Relaxed point defects in Y2TiO5 (Pnma)

Each is one defect in a periodic cell, named by the atoms that it adds and removes. Nearby atoms may have rearranged, and its site needn't be the most stable one. Unless it was free, the lattice is the bulk crystal's, which may come from another functional.

One interstitial Al atom (AlO60Ti12Y24, charge +3), loosely relaxed in r2SCAN:
97
Lattice="10.3399 0 0 0 11.0615 0 0 0 11.2424" pbc="T T T"
O 2.304 0.622 0.45
O 2.347 4.604 0.507
O 2.297 8.622 0.454
Al 1.411 10.157 0.579
Y 3.79 2.779 0.675
Y 3.802 6.424 0.674
Y 4.22 10.136 1.062
O 5.195 1.022 1.227
O 5.079 4.606 1.203
O 5.195 8.189 1.229
O 7.955 0.92 1.311
Ti 8.566 2.785 1.332
O 7.913 4.607 1.301
Ti 8.566 6.433 1.33
O 7.96 8.297 1.311
Ti 8.498 10.142 1.324
O 10.334 10.149 1.603
O 10.312 2.765 1.747
O 10.314 6.451 1.734
Y 1.222 4.609 2.523
O 2.332 10.147 2.545
O 2.559 2.756 2.624
O 2.561 6.461 2.615
Y 1.149 1.064 2.724
Y 1.15 8.157 2.71
O 7.714 2.781 3.03
O 7.719 6.434 3.031
O 7.713 10.139 3.048
Y 6.366 4.608 3.133
Y 6.427 0.968 3.17
Y 6.431 8.249 3.166
O 4.958 10.14 3.525
O 5.129 2.754 3.962
O 5.13 6.463 3.951
Ti 3.299 10.146 4.277
O 2.706 0.918 4.363
Ti 3.402 2.767 4.366
O 2.79 4.611 4.378
O 10.31 4.617 4.408
Ti 3.403 6.451 4.359
O 2.706 8.305 4.35
O 10.279 0.922 4.525
O 10.278 8.299 4.504
Y 8.933 2.812 4.992
Y 8.941 6.412 4.994
O 7.521 0.92 5.148
O 7.48 4.61 5.125
O 7.52 8.294 5.147
Y 8.912 10.137 5.052
O 2.944 10.139 6.12
O 2.847 2.718 6.192
O 2.858 6.505 6.185
Y 1.398 4.615 6.289
Y 1.349 0.938 6.404
Y 1.38 8.296 6.357
O 0.044 2.85 6.74
O 0.059 6.404 6.758
O 0.064 10.123 6.817
O 7.584 2.785 6.913
Ti 6.9 4.607 6.939
O 7.586 6.43 6.911
O 7.538 10.137 6.943
Ti 7.009 0.942 6.981
Ti 7.004 8.269 6.978
O 5.269 0.985 7.378
O 5.164 4.61 7.357
O 5.261 8.222 7.376
Y 4.262 10.133 8.013
Y 3.998 2.773 8.174
Y 3.99 6.446 8.181
O 2.641 4.612 8.29
O 2.773 0.715 8.362
O 2.732 8.502 8.355
O 7.849 0.909 8.677
Y 9.085 2.839 8.672
O 7.692 4.606 8.66
Y 9.083 6.372 8.676
O 7.839 8.303 8.672
Y 9.286 10.133 8.794
O 0.153 1.173 8.96
O 0.091 8.029 9.141
O 0.031 4.605 9.514
Ti 1.704 0.987 9.785
Ti 1.7 8.228 9.815
Ti 1.756 4.61 9.946
O 2.382 2.729 10.015
O 2.392 6.49 10.027
O 5.213 2.776 10.095
O 5.218 6.435 10.093
O 1.007 10.157 10.111
O 5.116 10.132 10.179
Y 6.598 0.969 10.575
Y 6.576 4.606 10.625
Y 6.599 8.243 10.578
O 8.031 2.761 10.753
O 8.02 6.449 10.756
O 7.986 10.139 10.773

One interstitial Al atom (AlO60Ti12Y24, charge +1), loosely relaxed in r2SCAN:
97
Lattice="10.3399 0 0 0 11.0615 0 0 0 11.2424" pbc="T T T"
Al 0.932 10.129 0.251
O 1.943 0.579 0.514
O 2.354 4.611 0.509
O 1.96 8.627 0.517
Y 3.805 2.81 0.667
Y 3.798 6.419 0.664
Y 3.904 10.141 0.68
O 5.04 0.94 1.179
O 5.096 4.613 1.183
O 5.041 8.283 1.18
O 7.859 0.913 1.303
Ti 8.55 2.768 1.344
O 7.919 4.612 1.307
Ti 8.55 6.453 1.344
O 7.857 8.308 1.303
Ti 8.466 10.14 1.336
O 10.276 2.752 1.793
O 10.275 6.469 1.796
O 10.283 10.134 1.76
Y 1.203 4.611 2.514
O 2.552 2.743 2.579
O 2.554 6.477 2.582
Y 1.211 0.982 2.688
Y 1.212 8.236 2.694
O 2.48 10.14 2.678
O 7.672 2.761 3.024
O 7.672 6.462 3.025
O 7.674 10.14 3.039
Y 6.369 4.612 3.129
Y 6.346 0.93 3.153
Y 6.345 8.29 3.153
O 5.119 2.774 3.908
O 5.119 6.446 3.914
O 5.091 10.141 3.882
Ti 3.389 2.774 4.33
O 2.737 4.61 4.3
Ti 3.388 6.448 4.332
O 2.746 0.948 4.396
O 10.285 4.607 4.393
O 2.747 8.273 4.398
Ti 3.359 10.139 4.351
O 10.264 0.927 4.489
O 10.264 8.295 4.497
Y 8.935 2.784 4.962
Y 8.936 6.434 4.961
Y 8.921 10.144 5.013
O 7.492 0.925 5.128
O 7.489 4.61 5.113
O 7.494 8.297 5.128
O 2.873 2.803 6.148
Y 1.405 4.61 6.249
O 2.87 6.416 6.15
O 2.837 10.141 6.156
Y 1.36 0.939 6.371
Y 1.355 8.278 6.383
O 0.05 2.851 6.733
O 0.046 6.363 6.73
O 0.047 10.145 6.764
O 7.615 2.776 6.91
Ti 6.961 4.61 6.94
O 7.614 6.444 6.909
O 7.598 10.141 6.934
Ti 7.008 0.927 6.971
Ti 7.008 8.295 6.97
O 5.228 4.61 7.348
O 5.283 0.958 7.389
O 5.284 8.264 7.387
Y 4.013 2.778 8.15
Y 4.012 6.441 8.148
Y 4.102 10.142 8.097
O 2.766 0.921 8.173
O 2.773 8.301 8.175
O 2.667 4.608 8.291
O 7.856 0.928 8.674
Y 9.149 2.798 8.672
O 7.784 4.611 8.653
Y 9.151 6.422 8.67
O 7.857 8.292 8.674
Y 9.264 10.139 8.779
O 0.2 1.046 8.925
O 0.21 8.173 8.886
O 0.071 4.61 9.511
Ti 1.783 0.87 9.759
Ti 1.778 8.352 9.755
Ti 1.794 4.61 9.94
O 2.713 10.141 9.886
O 2.403 2.684 10.047
O 2.395 6.532 10.043
O 5.252 2.794 10.089
O 5.249 6.431 10.087
O 5.339 10.141 10.097
Y 6.601 0.944 10.564
Y 6.624 4.613 10.596
Y 6.6 8.278 10.563
O 8.075 2.761 10.753
O 8.078 6.463 10.752
O 8.021 10.142 10.768

One interstitial Al atom (AlO60Ti12Y24, charge -1), loosely relaxed in r2SCAN:
97
Lattice="10.3399 0 0 0 11.0615 0 0 0 11.2424" pbc="T T T"
Al 0.66 10.134 0.376
O 1.826 0.524 0.52
O 2.339 4.598 0.533
O 1.824 8.681 0.52
Y 3.782 2.813 0.657
Y 3.784 6.385 0.656
Y 3.822 10.129 0.658
O 4.995 0.928 1.143
O 4.995 8.27 1.145
Ti 8.49 10.132 1.145
O 7.865 0.919 1.23
O 5.098 4.598 1.176
O 7.867 8.278 1.231
Ti 8.556 2.744 1.315
O 7.907 4.6 1.295
Ti 8.556 6.455 1.315
O 10.28 2.75 1.805
O 10.279 6.449 1.805
O 10.326 10.129 2.094
Y 1.211 4.599 2.517
O 2.559 2.717 2.58
O 2.559 6.482 2.579
Y 1.201 0.937 2.722
Y 1.2 8.263 2.72
O 2.588 10.131 2.672
O 7.684 2.739 3.003
O 7.684 6.459 3.004
Y 6.408 0.868 3.101
Y 6.376 4.599 3.106
Y 6.409 8.331 3.099
O 7.735 10.131 3.062
O 5.125 2.75 3.881
O 5.125 6.45 3.882
O 5.137 10.13 3.918
Ti 3.401 2.75 4.317
O 2.759 4.599 4.284
Ti 3.401 6.449 4.316
O 2.762 0.928 4.41
O 10.288 4.601 4.385
O 2.76 8.27 4.409
Ti 3.399 10.129 4.359
O 10.278 0.97 4.538
O 10.278 8.228 4.536
Y 8.936 2.781 4.962
Y 8.936 6.419 4.963
Y 8.939 10.13 4.954
O 7.504 0.932 5.109
O 7.474 4.599 5.089
O 7.503 8.269 5.109
O 2.874 2.798 6.139
O 2.874 6.4 6.138
Y 1.414 4.599 6.231
O 2.828 10.129 6.154
Y 1.338 0.927 6.407
Y 1.339 8.271 6.404
O 0.048 2.873 6.738
O 0.048 6.327 6.738
O 0.048 10.129 6.749
Ti 7.005 0.914 6.949
O 7.616 2.777 6.888
Ti 6.946 4.6 6.928
O 7.614 6.423 6.888
Ti 7.004 8.287 6.948
O 7.566 10.132 6.903
O 5.214 4.6 7.342
O 5.277 0.967 7.367
O 5.276 8.233 7.365
Y 4.098 10.13 8.076
O 2.761 0.909 8.172
Y 3.97 2.76 8.161
Y 3.972 6.438 8.159
O 2.76 8.289 8.172
O 2.64 4.601 8.287
O 7.836 0.939 8.645
O 7.769 4.6 8.637
O 7.835 8.261 8.644
Y 9.149 2.783 8.663
Y 9.147 6.417 8.663
Y 9.276 10.131 8.823
O 0.18 1.029 8.871
O 0.178 8.169 8.88
O 0.048 4.601 9.533
Ti 1.75 0.773 9.779
Ti 1.75 8.424 9.779
O 2.761 10.131 9.86
Ti 1.779 4.599 9.954
O 5.288 10.13 10.049
O 2.383 2.675 10.065
O 5.228 2.794 10.074
O 5.227 6.405 10.073
O 2.38 6.525 10.07
Y 6.561 0.918 10.534
Y 6.562 8.28 10.535
Y 6.618 4.6 10.586
O 7.848 10.129 10.632
O 8.062 2.773 10.721
O 8.06 6.427 10.72

One interstitial Al atom (AlO60Ti12Y24, atomic moments summing to 0.8 μB), loosely relaxed in r2SCAN:
97
Lattice="10.3399 0 0 0 11.0615 0 0 0 11.2424" pbc="T T T"
Al 0.768 10.131 0.344
O 1.876 0.548 0.522
O 2.352 4.598 0.523
O 1.878 8.653 0.523
Y 3.796 2.801 0.667
Y 3.796 6.397 0.666
Y 3.836 10.13 0.658
O 5.014 0.919 1.156
O 7.862 0.915 1.235
O 5.094 4.599 1.181
O 5.015 8.28 1.155
O 7.866 8.285 1.236
Ti 8.493 10.134 1.179
Ti 8.554 2.749 1.32
O 7.913 4.6 1.293
Ti 8.554 6.452 1.32
O 10.277 2.744 1.795
O 10.277 6.455 1.795
O 10.322 10.126 1.985
Y 1.204 4.6 2.514
O 2.554 2.724 2.58
O 2.555 6.475 2.579
Y 1.202 0.946 2.713
Y 1.203 8.252 2.713
O 2.559 10.13 2.675
O 7.681 2.742 3.004
O 7.681 6.458 3.004
O 7.74 10.132 3.039
Y 6.403 0.876 3.111
Y 6.379 4.6 3.115
Y 6.405 8.324 3.11
O 5.127 2.75 3.882
O 5.127 6.45 3.882
O 5.129 10.13 3.911
Ti 3.401 2.754 4.319
O 2.752 4.599 4.288
Ti 3.4 6.444 4.319
O 2.758 0.929 4.406
O 10.289 4.6 4.391
O 2.757 8.269 4.406
Ti 3.392 10.13 4.358
O 10.273 0.952 4.526
O 10.273 8.246 4.527
Y 8.932 2.78 4.956
Y 8.932 6.419 4.956
Y 8.925 10.13 4.964
O 7.498 0.925 5.114
O 7.478 4.599 5.095
O 7.497 8.276 5.114
O 2.872 2.798 6.141
O 2.872 6.4 6.141
Y 1.41 4.6 6.236
O 2.825 10.129 6.159
Y 1.35 0.925 6.389
Y 1.352 8.272 6.388
O 0.046 2.855 6.738
O 0.045 6.344 6.738
O 0.041 10.129 6.758
Ti 6.995 0.914 6.95
O 7.606 2.772 6.889
Ti 6.948 4.6 6.927
O 7.606 6.428 6.889
Ti 6.994 8.287 6.95
O 7.58 10.131 6.916
O 5.214 4.6 7.334
O 5.269 0.951 7.371
O 5.268 8.248 7.37
Y 3.995 2.764 8.149
Y 3.995 6.435 8.149
Y 4.074 10.13 8.092
O 2.755 0.925 8.182
O 2.754 8.274 8.183
O 2.65 4.599 8.291
O 7.839 0.935 8.646
O 7.772 4.6 8.637
O 7.838 8.265 8.645
Y 9.136 2.786 8.66
Y 9.135 6.414 8.66
Y 9.23 10.13 8.794
O 0.181 1.026 8.907
O 0.177 8.172 8.912
O 0.056 4.6 9.523
Ti 1.75 0.843 9.779
Ti 1.748 8.355 9.779
Ti 1.782 4.6 9.949
O 2.66 10.132 9.854
O 2.383 2.677 10.061
O 5.227 2.794 10.079
O 5.226 6.406 10.079
O 2.38 6.52 10.064
O 5.262 10.13 10.068
Y 6.563 0.927 10.535
Y 6.565 8.272 10.536
Y 6.615 4.6 10.584
O 7.867 10.13 10.647
O 8.06 2.769 10.726
O 8.06 6.431 10.726

One interstitial Al atom (AlO60Ti12Y24, charge +2, atomic moments summing to 0.5 μB), loosely relaxed in r2SCAN:
97
Lattice="10.3399 0 0 0 11.0615 0 0 0 11.2424" pbc="T T T"
Al 1.096 10.129 0.272
O 1.966 0.637 0.505
O 2.353 4.612 0.508
O 1.992 8.574 0.513
Y 3.824 2.825 0.684
Y 3.813 6.408 0.679
Y 3.968 10.14 0.729
O 5.062 0.944 1.177
O 5.108 4.616 1.186
O 5.064 8.277 1.179
O 7.88 0.911 1.292
Ti 8.557 2.77 1.34
O 7.926 4.611 1.304
Ti 8.557 6.45 1.34
O 7.877 8.307 1.293
Ti 8.49 10.138 1.316
O 10.319 10.136 1.675
O 10.285 2.762 1.785
O 10.285 6.46 1.786
Y 1.202 4.61 2.517
O 2.555 2.748 2.579
O 2.556 6.472 2.583
O 2.465 10.141 2.637
Y 1.197 0.999 2.678
Y 1.199 8.22 2.681
O 7.697 2.759 3.028
O 7.697 6.461 3.028
O 7.714 10.14 3.033
Y 6.377 0.93 3.141
Y 6.388 4.611 3.129
Y 6.376 8.289 3.142
O 5.084 10.14 3.803
O 5.13 2.771 3.888
O 5.129 6.449 3.895
Ti 3.402 2.781 4.317
O 2.75 4.61 4.306
Ti 3.401 6.441 4.32
Ti 3.364 10.14 4.31
O 2.749 0.942 4.368
O 10.298 4.606 4.422
O 2.747 8.279 4.372
O 10.267 0.92 4.487
O 10.267 8.3 4.488
Y 8.941 2.782 4.976
Y 8.942 6.436 4.976
Y 8.926 10.139 5.016
O 7.49 0.916 5.129
O 7.503 4.609 5.115
O 7.49 8.302 5.128
O 2.876 2.792 6.136
O 2.872 6.429 6.139
O 2.855 10.141 6.135
Y 1.395 0.931 6.306
Y 1.406 4.609 6.263
Y 1.387 8.287 6.314
O 0.063 2.803 6.772
O 0.059 6.405 6.765
O 0.064 10.147 6.793
O 7.596 2.77 6.907
Ti 6.957 4.609 6.933
O 7.593 6.446 6.905
O 7.608 10.139 6.937
Ti 6.984 0.926 6.961
Ti 6.98 8.292 6.959
O 5.221 4.613 7.331
O 5.256 0.932 7.387
O 5.253 8.29 7.384
Y 4.033 2.79 8.129
Y 4.026 6.436 8.133
Y 4.043 10.142 8.118
O 2.725 0.936 8.179
O 2.724 8.294 8.184
O 2.664 4.61 8.278
O 7.782 4.607 8.646
O 7.835 0.928 8.661
Y 9.132 2.799 8.682
Y 9.129 6.416 8.676
O 7.83 8.289 8.66
Y 9.177 10.136 8.719
O 0.128 8.187 9.127
O 0.13 1.021 9.184
O 0.073 4.609 9.508
Ti 1.796 0.99 9.771
Ti 1.776 8.248 9.77
Ti 1.795 4.615 9.937
O 2.475 10.149 9.939
O 2.447 2.728 10.038
O 2.431 6.498 10.035
O 5.25 2.787 10.082
O 5.245 6.436 10.082
O 5.256 10.141 10.103
Y 6.599 0.954 10.565
Y 6.62 4.611 10.596
Y 6.597 8.266 10.565
O 8.056 2.764 10.749
O 8.058 6.457 10.748
O 8.013 10.14 10.753
